Relaxed structures from a DFT study of an O vacancy holding one H in amorphous Ga-Zn oxide (Ga:Zn = 1:5)

They can include metastable forms and reference structures, such as a clean host or a free molecule. Learned potentials proposed many of the starting structures, and made any amorphous part.

A periodic cell (Ga12HO77Zn60, charge +1), relaxed in r2SCAN:
150
Lattice="12.4633 0 0 0 12.4633 0 0 0 12.4633" pbc="T T T"
O 7.241 3.259 0.076
O 2.167 4.386 0.064
O 7.327 6.868 0.439
O 6.501 0.173 0.512
H 3.253 10.977 0.565
O 3 11.922 0.565
Zn 0.505 4.97 0.977
O 3.333 6.787 0.987
O 0.163 9.179 0.991
O 4.584 2.392 1.105
Zn 2.668 2.849 1.138
Zn 11.899 7.331 1.08
Zn 7.573 1.643 1.239
O 11.901 3.399 1.166
O 10.009 7.908 1.239
Zn 10.663 9.836 1.215
Zn 4.817 0.338 1.312
Zn 7.349 8.815 1.259
Zn 9.992 3.835 1.431
Ga 4.176 8.417 1.446
Zn 10.364 0.43 1.594
O 12.318 0.569 1.902
O 9.329 2.023 2.037
Zn 6.599 6.123 2.056
Zn 1.901 0.197 2.209
O 0.511 6.363 2.422
O 5.749 7.996 2.41
Zn 1.41 9.401 2.356
O 10.421 11.126 2.626
Zn 0.02 2.371 2.746
Zn 2.475 6.341 2.69
O 1.983 2.081 2.759
O 10.071 5.195 2.821
Zn 5.407 3.076 2.883
O 2.959 8.489 2.883
O 7.934 9.308 3.043
O 4.128 12.255 2.983
O 6.885 1.729 3.094
Zn 9.527 7.067 3.051
O 5.993 4.824 3.239
O 1.388 11.059 3.282
Zn 12.073 11.844 3.491
O 7.802 6.692 3.91
Zn 9.533 9.854 3.88
Zn 5.523 0.685 3.996
Zn 8.658 2.066 3.953
O 2.984 5.053 4.007
Ga 6.75 8.218 4.03
O 11.255 2.745 4.133
Zn 12.329 6.947 4.243
O 10.75 8.115 4.243
Zn 3.079 11.249 4.285
Ga 10.542 4.412 4.417
Zn 2.753 2.114 4.568
O 4.647 2.427 4.608
Zn 7.399 5.02 4.826
Zn 4.708 5.269 4.778
Zn 3.344 8.057 4.777
O 8.882 3.796 5.117
O 1.617 7.198 5.109
O 5.116 7.243 5.217
O 11.95 0.206 5.269
Zn 1.593 4.956 5.364
O 3.755 9.853 5.425
O 2.64 0.279 5.511
O 11.774 5.364 5.45
O 8.889 0.997 5.666
O 1.431 3.009 5.729
O 6.885 9.1 5.732
Zn 10.202 12.133 5.747
O 5.846 12.358 5.689
Zn 12.069 2.234 5.809
O 9.78 10.308 5.761
Zn 5.541 10.498 5.906
O 5.982 4.564 6.141
Zn 10.676 8.481 6.176
Zn 5.541 2.727 6.375
Zn 0.981 12.266 6.373
Zn 4.147 0.308 6.742
Zn 7.409 0.28 6.795
Zn 9.053 2.705 6.821
Ga 6.044 7.718 6.771
Zn 1.356 7.237 7.005
Zn 8.404 9.744 7.074
O 10.968 3.065 7.298
Zn 3.093 9.898 7.284
O 1.452 5.299 7.435
O 12.118 8.104 7.359
O 4.086 2.059 7.518
O 7.21 2.136 7.517
Zn 2.13 2.524 7.467
Zn 11.832 4.93 7.455
O 7.245 6.559 7.466
O 1.35 10.838 7.641
O 9.425 8.299 7.794
O 4.434 11.193 7.799
O 0.783 1.175 7.927
O 7.312 11.088 7.867
Zn 6.152 5.1 8.099
O 2.521 8.301 8.192
O 5.497 8.694 8.249
O 4.376 5.781 8.351
Zn 0.708 9.293 8.525
Zn 11.702 2.038 8.846
Ga 2.754 5.103 8.753
Ga 5.809 10.479 8.772
Zn 8.266 7.032 8.963
Zn 10.881 7.686 8.986
Zn 1.583 12.182 8.981
O 11.501 5.785 9.187
Zn 4.067 7.587 9.163
O 2.513 3.354 9.3
O 10.662 0.467 9.384
Zn 7.015 1.832 9.421
Zn 3.96 1.944 9.465
O 3.059 0.34 10.011
O 8.767 2.744 10.002
O 7.29 5.301 10.002
O 12.452 8.509 10.102
O 2.341 6.055 10.328
O 7.813 0.186 10.404
Zn 0.536 6.673 10.403
O 5.495 2.307 10.469
O 12.064 3.054 10.54
O 9.297 7.575 10.5
Ga 9.394 1.109 10.559
O 5.619 10.642 10.596
Zn 11.134 4.755 10.83
Zn 1.499 3.364 10.934
O 0.806 11.448 10.878
Zn 11.355 11.9 10.85
O 4.708 7.503 10.976
Ga 8.149 4.062 11.117
Zn 9.189 9.306 11.22
Zn 6.205 6.316 11.33
Ga 2.119 0.141 11.531
Zn 0.162 9.657 11.591
Ga 6.944 11.546 11.588
Zn 4.894 9.258 11.748
O 10.697 10.322 11.755
O 4.927 4.884 11.854
Ga 3.353 5.824 11.908
O 12.124 6.096 12.041
O 10.446 0.827 12.093
Ga 5.454 3.158 12.085
O 9.585 4.765 12.072
O 1.567 1.736 12.197
O 7.74 9.992 12.242
Zn 12.023 1.993 12.3
Zn 9.22 6.698 12.314

A periodic cell (Ga12HO77Zn60, charge +1), relaxed in HSE06:
150
Lattice="12.4633 0 0 0 12.4633 0 0 0 12.4633" pbc="T T T"
O 7.236 3.267 0.073
O 2.167 4.376 0.067
O 7.318 6.878 0.447
O 6.505 0.174 0.507
H 3.26 10.985 0.578
O 2.993 11.921 0.567
Zn 0.501 4.968 0.965
O 3.341 6.775 0.99
O 0.173 9.171 0.98
O 4.591 2.397 1.1
Zn 2.675 2.838 1.132
Zn 11.902 7.329 1.074
Zn 7.566 1.653 1.24
O 11.898 3.399 1.167
O 10.014 7.902 1.241
Zn 10.678 9.823 1.212
Zn 4.821 0.344 1.31
Zn 7.344 8.832 1.264
Zn 9.992 3.836 1.439
Ga 4.168 8.409 1.448
Zn 10.362 0.425 1.589
O 12.305 0.569 1.918
O 9.329 2.014 2.038
Zn 6.593 6.144 2.074
Zn 1.857 0.193 2.178
O 0.504 6.354 2.418
O 5.743 8.015 2.417
Zn 1.411 9.407 2.35
O 10.428 11.115 2.623
Zn 0.019 2.373 2.74
Zn 2.463 6.343 2.693
O 1.986 2.065 2.751
O 10.063 5.188 2.836
Zn 5.415 3.072 2.897
O 2.948 8.476 2.876
O 7.934 9.316 3.047
O 4.185 12.212 2.978
O 6.889 1.729 3.093
Zn 9.532 7.063 3.056
O 5.999 4.823 3.241
O 1.388 11.063 3.27
Zn 12.069 11.838 3.501
O 7.795 6.7 3.905
Zn 9.537 9.855 3.882
Zn 5.546 0.666 3.998
Zn 8.656 2.055 3.955
O 2.99 5.061 4.013
Ga 6.754 8.228 4.027
O 11.271 2.752 4.14
Zn 12.326 6.931 4.245
O 10.752 8.112 4.247
Zn 3.085 11.258 4.261
Ga 10.54 4.405 4.423
Zn 2.756 2.099 4.56
O 4.652 2.403 4.605
Zn 7.4 5.019 4.821
Zn 4.718 5.288 4.77
Zn 3.341 8.069 4.774
O 8.881 3.791 5.114
O 1.616 7.194 5.106
O 5.116 7.254 5.219
O 11.951 0.198 5.28
Zn 1.609 4.951 5.373
O 3.743 9.861 5.421
O 2.642 0.271 5.506
O 11.76 5.363 5.454
O 8.895 0.988 5.672
O 1.446 3.005 5.731
O 6.882 9.104 5.726
O 5.858 12.35 5.696
Zn 12.079 2.24 5.813
O 9.779 10.309 5.765
Zn 10.211 12.131 5.775
Zn 5.53 10.494 5.907
O 5.98 4.56 6.139
Zn 10.673 8.484 6.181
Zn 5.539 2.724 6.371
Zn 0.989 12.267 6.379
Zn 4.154 0.303 6.729
Zn 7.41 0.277 6.805
Zn 9.049 2.7 6.812
Ga 6.052 7.725 6.762
Zn 1.353 7.232 6.999
Zn 8.405 9.741 7.073
O 10.967 3.064 7.3
Zn 3.089 9.91 7.282
O 1.453 5.298 7.441
O 12.12 8.108 7.355
O 4.089 2.046 7.517
O 7.212 2.128 7.525
Zn 2.139 2.515 7.468
Zn 11.825 4.933 7.456
O 7.237 6.564 7.466
O 1.351 10.844 7.652
O 9.422 8.292 7.797
O 4.445 11.188 7.792
O 0.784 1.177 7.929
O 7.325 11.082 7.884
Zn 6.136 5.114 8.083
O 2.522 8.303 8.179
O 5.5 8.699 8.235
O 4.362 5.776 8.353
Zn 0.72 9.281 8.515
Zn 11.697 2.036 8.844
Ga 2.745 5.103 8.763
Ga 5.814 10.478 8.768
Zn 8.271 7.017 8.966
Zn 10.884 7.696 8.987
Zn 1.569 12.187 8.99
Zn 4.074 7.586 9.148
O 11.493 5.792 9.187
O 2.518 3.355 9.3
O 10.656 0.467 9.388
Zn 7.022 1.836 9.433
Zn 3.964 1.939 9.462
O 3.055 0.34 10.013
O 8.767 2.747 10.022
O 7.296 5.315 10.019
O 12.458 8.515 10.099
O 2.331 6.041 10.337
O 7.82 0.191 10.413
Zn 0.53 6.678 10.401
O 5.494 2.319 10.467
O 12.067 3.061 10.538
O 9.293 7.59 10.503
Ga 9.395 1.112 10.561
O 5.623 10.651 10.586
Zn 11.131 4.761 10.83
Zn 1.503 3.357 10.932
O 0.803 11.46 10.883
Zn 11.349 11.9 10.855
O 4.699 7.511 10.967
Ga 8.148 4.072 11.124
Zn 9.181 9.321 11.215
Zn 6.191 6.321 11.343
Ga 2.125 0.137 11.529
Zn 0.161 9.665 11.584
Ga 6.942 11.551 11.586
Zn 4.879 9.266 11.731
O 10.697 10.321 11.754
O 4.916 4.884 11.85
Ga 3.345 5.817 11.912
O 12.128 6.094 12.038
O 10.452 0.829 12.088
Ga 5.454 3.165 12.081
O 9.582 4.771 12.074
O 1.563 1.724 12.196
O 7.729 9.997 12.235
Zn 12.019 2.009 12.291
Zn 9.204 6.706 12.309

A periodic cell (Ga12HO77Zn60, charge +1), relaxed in r2SCAN:
150
Lattice="12.4633 0 0 0 12.4633 0 0 0 12.4633" pbc="T T T"
O 7.195 3.38 0.134
O 2 4.256 0.081
O 5.444 8.303 0.107
O 6.352 0.101 0.559
O 7.628 6.751 0.697
O 0.369 9.244 0.811
O 2.943 11.755 0.799
Zn 0.302 4.924 0.926
Zn 12.127 7.446 1.048
Zn 7.355 8.777 1.015
O 3.094 6.686 1.139
Zn 10.834 9.879 1.099
O 4.566 2.666 1.173
Zn 2.653 2.768 1.188
O 11.793 3.34 1.175
O 10.202 7.954 1.219
Zn 7.379 1.647 1.253
Zn 9.879 3.77 1.388
Zn 4.771 12.064 1.45
Zn 10.235 0.391 1.54
Ga 4.373 7.945 1.599
O 12.16 0.605 1.916
Zn 1.788 9.769 1.919
Zn 1.647 0.251 1.997
O 9.214 1.978 1.976
Zn 6.904 5.962 2.306
O 0.411 6.253 2.397
O 10.425 11.09 2.547
O 3.286 8.94 2.669
O 1.903 2.04 2.803
Zn 12.402 2.384 2.773
O 9.988 5.123 2.797
O 5.681 7.528 2.788
O 7.866 9.291 2.839
Zn 5.344 3.135 2.945
Zn 2.285 6.136 2.888
Zn 9.609 7.026 2.932
O 6.881 1.826 3.139
O 1.342 11.14 3.2
O 4.737 11.659 3.311
O 6.067 4.787 3.503
Zn 12.02 11.832 3.507
Zn 9.504 9.81 3.706
Zn 8.678 2.1 3.95
Ga 6.928 8.191 3.978
Zn 5.637 0.757 4.081
O 11.137 2.71 4.14
O 2.951 4.851 4.116
O 7.977 6.684 4.08
Zn 12.259 6.994 4.179
O 10.699 8.131 4.178
Zn 2.968 11.337 4.204
Ga 10.501 4.417 4.417
Zn 2.713 2.143 4.591
Zn 3.338 8.224 4.564
O 4.624 2.387 4.667
O 1.631 7.254 4.777
Zn 4.661 5.313 4.913
Zn 5.495 10.594 5.012
Zn 7.385 5.048 5.067
O 8.886 3.829 5.211
O 11.905 0.156 5.312
Zn 1.49 4.821 5.389
O 11.823 5.333 5.394
O 3.691 9.942 5.379
O 2.601 0.305 5.481
O 4.679 7.166 5.537
O 6.698 9.117 5.592
O 9.606 10.276 5.62
O 8.878 1.004 5.66
Zn 10.129 12.075 5.701
Zn 11.982 2.173 5.795
O 1.345 2.918 5.798
O 5.84 12.326 5.783
Zn 10.564 8.502 6.104
O 5.939 4.603 6.364
Zn 5.533 2.747 6.454
Zn 0.966 12.326 6.454
Zn 4.13 0.296 6.695
Zn 1.367 7.226 6.703
Zn 7.415 0.278 6.829
Ga 5.798 7.863 6.786
Zn 9.06 2.681 6.862
Zn 8.258 9.733 6.981
O 12.074 8.012 7.162
Zn 3.108 9.975 7.205
O 10.992 3.039 7.314
Zn 11.847 4.906 7.438
O 1.47 5.347 7.421
O 7.22 2.124 7.546
Zn 2.142 2.523 7.523
O 4.077 2.047 7.561
O 7.064 6.789 7.555
O 1.334 10.872 7.665
O 9.378 8.357 7.751
O 2.403 8.311 7.921
O 7.318 11.11 7.901
O 0.912 1.121 8.067
O 4.119 11.405 8.062
Zn 6.053 5.286 8.249
O 5.297 8.874 8.265
Zn 0.633 9.253 8.309
O 4.314 5.981 8.647
Ga 5.694 10.686 8.635
Zn 11.77 1.969 8.824
Ga 2.692 5.199 8.841
Zn 10.852 7.656 8.866
Zn 8.185 7.178 9
Zn 1.935 12.107 9.02
Zn 3.806 7.796 9.116
O 11.474 5.757 9.154
O 10.61 0.49 9.348
O 2.512 3.433 9.336
Zn 4.006 2.004 9.508
Zn 6.987 1.964 9.459
O 12.412 8.503 9.936
O 8.759 2.86 10.017
O 3.176 0.457 10.229
O 7.201 5.502 10.185
O 5.495 2.668 10.446
O 2.296 6.165 10.447
Zn 0.445 6.691 10.381
O 7.752 0.377 10.481
Ga 9.395 1.193 10.54
O 12.049 2.978 10.549
O 9.323 7.621 10.485
H 3.398 8.695 10.528
O 5.689 10.779 10.499
Zn 11.113 4.668 10.758
Zn 11.462 11.97 10.765
Zn 1.489 3.143 10.926
O 0.917 11.475 10.86
Ga 8.105 4.156 11.147
Zn 4.749 9.305 11.132
Zn 9.303 9.39 11.122
Zn 0.26 9.675 11.391
Ga 6.974 11.6 11.581
Ga 2.256 0.028 11.711
O 10.827 10.361 11.656
Zn 6.304 6.404 11.762
O 4.843 5.143 11.942
O 9.615 4.754 12.047
O 12.029 6.136 12.016
O 10.425 0.797 12.052
Ga 5.401 3.362 12.142
Ga 3.093 5.667 12.074
O 7.9 10.111 12.17
O 1.529 1.63 12.298
Zn 11.998 1.919 12.347
Zn 9.492 6.719 12.29

A periodic cell (Ga12HO77Zn60, charge +1), relaxed in HSE06:
150
Lattice="12.4633 0 0 0 12.4633 0 0 0 12.4633" pbc="T T T"
O 7.242 3.296 0.081
O 2.093 4.317 0.09
O 7.29 7.027 0.514
O 6.394 12.445 0.585
O 5.175 9.511 0.782
O 2.939 11.778 0.792
O 3.295 6.906 0.919
O 0.214 9.181 0.906
Zn 0.415 4.929 0.986
Zn 11.95 7.356 1.011
O 4.6 2.676 1.091
Zn 7.264 9.032 1.141
Zn 7.367 1.582 1.234
Zn 2.706 2.745 1.155
O 11.833 3.375 1.18
O 10.059 7.916 1.207
Zn 10.745 9.838 1.17
Zn 9.916 3.776 1.435
Zn 4.836 11.497 1.352
Zn 10.262 0.412 1.553
Ga 4.276 8.247 1.749
O 12.18 0.596 1.926
Zn 1.676 0.197 1.989
O 9.215 1.974 1.994
Zn 6.687 6.115 2.086
Zn 1.488 9.561 2.205
O 0.436 6.34 2.409
O 10.41 11.103 2.591
Zn 2.364 6.396 2.681
O 1.933 2.008 2.758
Zn 12.456 2.39 2.752
O 10.028 5.131 2.828
Zn 5.359 3.08 2.859
O 5.577 7.635 2.866
O 2.865 8.485 2.92
O 7.885 9.397 2.905
Zn 9.619 7.016 2.968
O 6.848 1.732 3.106
O 6.08 4.793 3.235
O 1.311 11.115 3.254
O 4.703 11.446 3.311
Zn 12.008 11.89 3.531
Zn 9.543 9.836 3.807
Zn 5.544 0.632 3.935
Zn 8.618 2.014 3.928
O 2.995 5.059 3.888
O 7.929 6.703 3.944
Ga 6.94 8.231 3.956
O 11.257 2.752 4.154
O 10.709 8.136 4.21
Zn 12.239 6.892 4.251
Zn 2.94 11.278 4.256
Ga 10.49 4.386 4.438
O 4.595 2.306 4.529
Zn 2.684 2.125 4.551
Zn 4.721 5.396 4.636
Zn 7.426 4.969 4.745
Zn 3.179 8.077 4.872
Zn 5.421 10.556 5.048
O 8.853 3.734 5.106
O 1.509 7.07 5.131
O 11.904 0.201 5.33
Zn 1.714 5.002 5.372
O 2.566 0.304 5.46
O 11.595 5.41 5.503
O 3.61 9.873 5.459
O 8.866 0.95 5.643
O 6.691 9.121 5.568
O 1.435 3.088 5.743
O 4.647 7.085 5.663
O 9.637 10.276 5.718
O 5.787 12.334 5.724
Zn 12.076 2.262 5.817
Zn 10.167 12.078 5.776
O 5.948 4.495 5.988
Zn 10.549 8.446 6.152
Zn 5.532 2.656 6.286
Zn 0.951 12.328 6.455
Zn 4.1 0.321 6.666
Ga 5.842 7.911 6.75
Zn 7.367 0.261 6.766
Zn 9.052 2.654 6.796
Zn 1.222 7.235 7.029
Zn 8.295 9.739 7.08
O 10.967 3.039 7.306
O 12.012 8.153 7.338
Zn 3.049 9.988 7.3
O 4.081 2.097 7.498
O 7.206 2.129 7.475
Zn 2.155 2.594 7.486
Zn 11.783 4.923 7.456
O 1.457 5.324 7.503
O 7.005 6.742 7.52
Zn 5.847 5.25 7.704
O 1.288 10.92 7.72
O 9.307 8.257 7.753
O 7.261 11.107 7.873
O 0.883 1.213 7.992
O 4.094 11.447 8.026
O 2.381 8.36 8.161
O 5.259 8.893 8.213
Zn 0.585 9.366 8.484
O 4.338 5.805 8.636
Ga 5.634 10.704 8.619
Zn 11.746 2.015 8.841
Ga 2.674 5.153 8.889
Zn 8.18 6.986 8.982
Zn 3.941 7.648 8.989
Zn 10.81 7.678 8.966
Zn 1.833 12.21 9.035
O 11.509 5.798 9.192
O 10.656 0.474 9.366
Zn 7.045 2.014 9.391
O 2.518 3.404 9.37
Zn 4.023 1.996 9.456
O 8.827 2.843 10.004
O 12.379 8.556 10.075
O 3.108 0.506 10.202
O 7.438 5.469 10.188
O 7.789 0.376 10.413
O 5.532 2.567 10.411
O 2.406 6.268 10.411
Zn 0.519 6.752 10.39
Ga 9.425 1.182 10.53
O 9.306 7.645 10.471
O 5.572 10.855 10.45
O 12.052 3.023 10.562
Zn 11.164 4.748 10.842
H 5.262 7.723 10.76
Zn 11.451 11.975 10.832
O 0.89 11.488 10.916
Zn 1.499 3.152 10.961
Zn 9.264 9.412 11.095
Ga 8.206 4.11 11.171
Zn 6.245 6.38 11.388
Zn 5.651 9.194 11.374
Zn 0.213 9.732 11.528
Ga 6.886 11.693 11.476
Ga 2.284 0.037 11.723
O 10.714 10.402 11.74
O 4.9 5.082 11.847
O 7.603 9.951 11.891
Ga 3.196 5.702 12.025
O 12.182 6.089 12.017
O 10.434 0.831 12.062
Ga 5.453 3.318 12.074
O 9.622 4.827 12.128
O 1.533 1.649 12.29
Zn 12.009 1.961 12.344
Zn 9.198 6.772 12.267

A periodic cell (Ga12HO77Zn60, charge +1), relaxed in r2SCAN:
150
Lattice="12.4633 0 0 0 12.4633 0 0 0 12.4633" pbc="T T T"
O 7.231 3.285 0.091
O 2.031 4.224 0.138
O 7.328 6.833 0.414
O 6.409 0.081 0.617
O 3.302 6.827 0.863
O 2.958 11.871 0.85
Zn 0.395 4.926 1.043
O 0.164 9.171 0.993
O 4.572 2.527 1.144
Zn 11.909 7.338 1.078
Zn 2.66 2.671 1.183
O 11.811 3.364 1.214
O 10.003 7.904 1.232
Zn 7.381 8.773 1.223
Zn 10.686 9.839 1.218
Zn 7.434 1.632 1.289
Zn 9.903 3.809 1.436
Ga 4.232 8.419 1.419
Zn 4.787 12.024 1.456
Zn 10.257 0.392 1.597
O 12.169 0.567 1.995
O 9.25 1.998 2.021
Zn 6.63 6.071 2.04
Zn 1.638 0.17 2.063
Zn 1.48 9.502 2.269
O 0.498 6.354 2.433
O 5.754 7.91 2.385
O 10.378 11.098 2.646
Zn 2.46 6.402 2.657
O 1.908 1.995 2.82
Zn 12.421 2.37 2.793
O 10.052 5.178 2.827
O 2.973 8.488 2.816
Zn 5.333 3.094 2.879
Zn 9.537 7.059 3.041
O 7.908 9.29 2.999
O 6.888 1.814 3.164
O 5.992 4.824 3.26
O 1.316 11.07 3.316
O 4.727 11.583 3.339
Zn 11.991 11.834 3.584
O 7.819 6.673 3.912
Zn 9.479 9.845 3.888
Zn 8.693 2.082 3.974
O 2.984 5.107 3.98
Ga 6.746 8.171 3.99
Zn 5.611 0.73 4.055
O 11.178 2.732 4.17
Zn 12.303 6.968 4.253
O 10.716 8.118 4.262
Zn 2.975 11.299 4.274
Ga 10.523 4.431 4.441
Zn 2.698 2.115 4.6
O 4.603 2.389 4.602
Zn 7.383 4.99 4.805
Zn 4.702 5.34 4.765
Zn 3.282 8.113 4.758
O 1.591 7.204 5.116
Zn 5.51 10.595 5.071
O 8.878 3.82 5.166
O 5.085 7.305 5.175
O 11.936 0.214 5.358
Zn 1.6 4.996 5.363
O 3.701 9.883 5.439
O 2.599 0.295 5.507
O 11.769 5.369 5.464
O 6.83 9.222 5.602
O 8.872 1.005 5.695
Zn 12.062 2.25 5.818
O 1.413 3.055 5.763
O 9.706 10.326 5.766
Zn 10.179 12.139 5.807
O 5.819 12.357 5.791
O 5.958 4.598 6.145
Zn 10.611 8.512 6.193
Zn 5.516 2.754 6.384
Zn 0.967 12.302 6.492
Zn 4.126 0.299 6.726
Ga 5.95 7.939 6.706
Zn 7.39 0.294 6.842
Zn 9.064 2.707 6.852
Zn 1.286 7.259 7.013
Zn 8.31 9.813 7.086
O 10.994 3.039 7.333
Zn 3.148 9.93 7.294
O 12.062 8.144 7.37
O 4.08 2.081 7.531
O 7.207 2.173 7.523
Zn 2.144 2.57 7.499
Zn 11.843 4.908 7.484
O 1.444 5.326 7.479
O 7.057 6.778 7.543
O 1.361 10.868 7.717
O 9.363 8.357 7.799
O 0.925 1.157 8.044
O 7.271 11.149 7.963
Zn 6.11 5.184 8.056
O 5.254 8.931 8.098
O 4.099 11.442 8.119
O 2.447 8.326 8.178
O 4.335 5.81 8.413
Zn 0.671 9.335 8.546
Ga 5.654 10.678 8.717
Zn 11.774 1.965 8.849
Ga 2.711 5.142 8.837
Zn 8.216 7.123 8.966
Zn 4.04 7.644 9.01
Zn 10.851 7.694 8.988
Zn 1.982 12.135 9.013
O 11.499 5.789 9.206
O 10.687 0.431 9.396
Zn 7.045 1.891 9.425
O 2.523 3.391 9.367
Zn 4.009 1.983 9.48
O 8.819 2.767 9.997
O 7.289 5.314 9.986
O 12.421 8.504 10.11
O 3.11 0.496 10.267
O 2.375 6.13 10.423
Zn 0.522 6.682 10.43
O 7.817 0.285 10.472
O 5.541 2.426 10.457
O 9.279 7.613 10.496
Ga 9.443 1.124 10.561
O 12.032 3.002 10.562
O 5.593 10.799 10.574
Zn 11.144 4.72 10.83
O 4.904 7.755 10.824
Zn 1.482 3.116 10.943
Zn 11.471 11.912 10.856
O 0.898 11.398 10.975
Ga 8.147 4.06 11.109
Zn 9.187 9.359 11.211
Zn 6.217 6.26 11.335
H 4.155 7.507 11.388
Zn 0.184 9.655 11.594
Ga 6.94 11.622 11.591
Ga 2.219 0.024 11.753
O 4.863 4.928 11.819
O 10.694 10.345 11.764
Zn 5.079 9.523 11.879
Ga 3.16 5.546 12.035
O 10.441 0.781 12.104
Ga 5.434 3.186 12.115
O 9.579 4.767 12.068
O 12.122 6.071 12.062
O 7.627 9.954 12.163
O 1.466 1.631 12.302
Zn 9.246 6.702 12.284
Zn 11.964 1.97 12.351

A periodic cell (Ga12HO77Zn60, charge +1), relaxed in HSE06:
150
Lattice="12.4633 0 0 0 12.4633 0 0 0 12.4633" pbc="T T T"
O 7.224 3.286 0.085
O 2.034 4.229 0.142
O 7.326 6.851 0.421
O 6.398 0.068 0.617
O 2.953 11.868 0.833
O 3.307 6.827 0.861
Zn 0.389 4.926 1.032
O 0.184 9.172 0.974
O 4.575 2.555 1.137
Zn 11.922 7.344 1.067
Zn 2.667 2.677 1.182
O 11.809 3.365 1.217
O 10.017 7.9 1.23
Zn 7.389 8.79 1.223
Zn 10.701 9.829 1.211
Zn 7.417 1.631 1.289
Zn 9.903 3.804 1.448
Ga 4.23 8.412 1.432
Zn 4.785 11.981 1.459
Zn 10.261 0.393 1.599
O 12.17 0.57 1.993
O 9.24 1.987 2.026
Zn 1.638 0.176 2.051
Zn 6.635 6.096 2.057
Zn 1.491 9.514 2.256
O 0.491 6.351 2.427
O 5.759 7.935 2.393
O 10.397 11.09 2.641
Zn 2.447 6.404 2.658
O 1.913 1.992 2.814
Zn 12.424 2.369 2.789
O 10.046 5.17 2.84
O 2.966 8.48 2.817
Zn 5.337 3.095 2.883
Zn 9.547 7.055 3.041
O 7.931 9.288 3
O 6.877 1.803 3.161
O 5.997 4.826 3.255
O 1.331 11.078 3.303
O 4.727 11.572 3.342
Zn 12.005 11.833 3.578
O 7.816 6.676 3.901
Zn 9.504 9.843 3.889
Zn 8.674 2.069 3.975
O 2.983 5.111 3.978
Ga 6.767 8.183 3.985
Zn 5.602 0.72 4.059
O 11.198 2.74 4.176
Zn 12.305 6.95 4.254
O 10.722 8.111 4.264
Zn 2.979 11.292 4.283
Ga 10.52 4.421 4.446
Zn 2.695 2.102 4.599
O 4.599 2.375 4.594
Zn 4.708 5.351 4.745
Zn 7.382 4.99 4.8
Zn 3.286 8.115 4.764
O 1.594 7.196 5.114
Zn 5.501 10.594 5.097
O 8.872 3.811 5.155
O 5.085 7.305 5.181
O 11.937 0.208 5.355
Zn 1.614 4.989 5.369
O 2.606 0.287 5.517
O 11.754 5.367 5.467
O 3.695 9.881 5.452
O 6.831 9.217 5.593
O 8.875 0.994 5.698
Zn 12.065 2.255 5.827
O 1.422 3.051 5.768
O 9.72 10.324 5.771
Zn 10.189 12.138 5.824
O 5.824 12.358 5.794
O 5.947 4.58 6.127
Zn 10.615 8.503 6.195
Zn 5.506 2.739 6.377
Zn 0.972 12.301 6.486
Zn 4.129 0.288 6.745
Ga 5.972 7.929 6.696
Zn 7.389 0.291 6.848
Zn 9.051 2.704 6.84
Zn 1.298 7.252 7.008
Zn 8.332 9.804 7.089
O 10.981 3.049 7.331
Zn 3.14 9.961 7.312
O 12.07 8.135 7.365
O 4.074 2.073 7.533
O 7.204 2.164 7.531
Zn 2.142 2.559 7.506
Zn 11.836 4.918 7.481
O 1.448 5.325 7.486
O 7.078 6.754 7.513
O 1.351 10.879 7.728
O 9.367 8.334 7.797
O 0.884 1.172 8.033
Zn 6.081 5.197 8.009
O 7.3 11.139 7.967
O 5.313 8.899 8.113
O 4.153 11.416 8.111
O 2.461 8.333 8.163
O 4.324 5.807 8.422
Zn 0.68 9.318 8.524
Ga 5.688 10.654 8.713
Ga 2.707 5.138 8.846
Zn 11.737 1.983 8.853
Zn 8.225 7.083 8.962
Zn 4.052 7.649 8.996
Zn 10.858 7.698 8.991
Zn 1.842 12.163 9.058
O 11.496 5.792 9.207
O 10.665 0.441 9.402
Zn 7.043 1.902 9.439
O 2.519 3.389 9.368
Zn 4 1.965 9.482
O 8.81 2.776 10.018
O 7.306 5.341 10.015
O 12.436 8.51 10.104
O 3.086 0.476 10.24
O 2.368 6.115 10.429
Zn 0.519 6.687 10.429
O 7.813 0.294 10.488
O 5.526 2.436 10.456
O 9.284 7.623 10.493
Ga 9.431 1.135 10.572
O 12.03 3.009 10.568
O 5.619 10.787 10.569
Zn 11.139 4.728 10.834
O 4.87 7.759 10.832
Zn 1.476 3.13 10.946
Zn 11.439 11.917 10.864
O 0.882 11.431 10.961
Ga 8.147 4.076 11.123
Zn 9.187 9.368 11.197
Zn 6.206 6.276 11.347
H 4.123 7.508 11.388
Zn 0.187 9.673 11.579
Ga 6.944 11.62 11.596
Ga 2.226 0.034 11.746
O 4.859 4.937 11.816
O 10.703 10.341 11.76
Zn 5.034 9.533 11.857
Ga 3.16 5.547 12.039
O 10.44 0.79 12.104
Ga 5.433 3.2 12.108
O 9.578 4.773 12.078
O 12.126 6.072 12.058
O 7.661 9.979 12.176
O 1.476 1.634 12.297
Zn 9.237 6.712 12.278
Zn 11.969 1.977 12.352
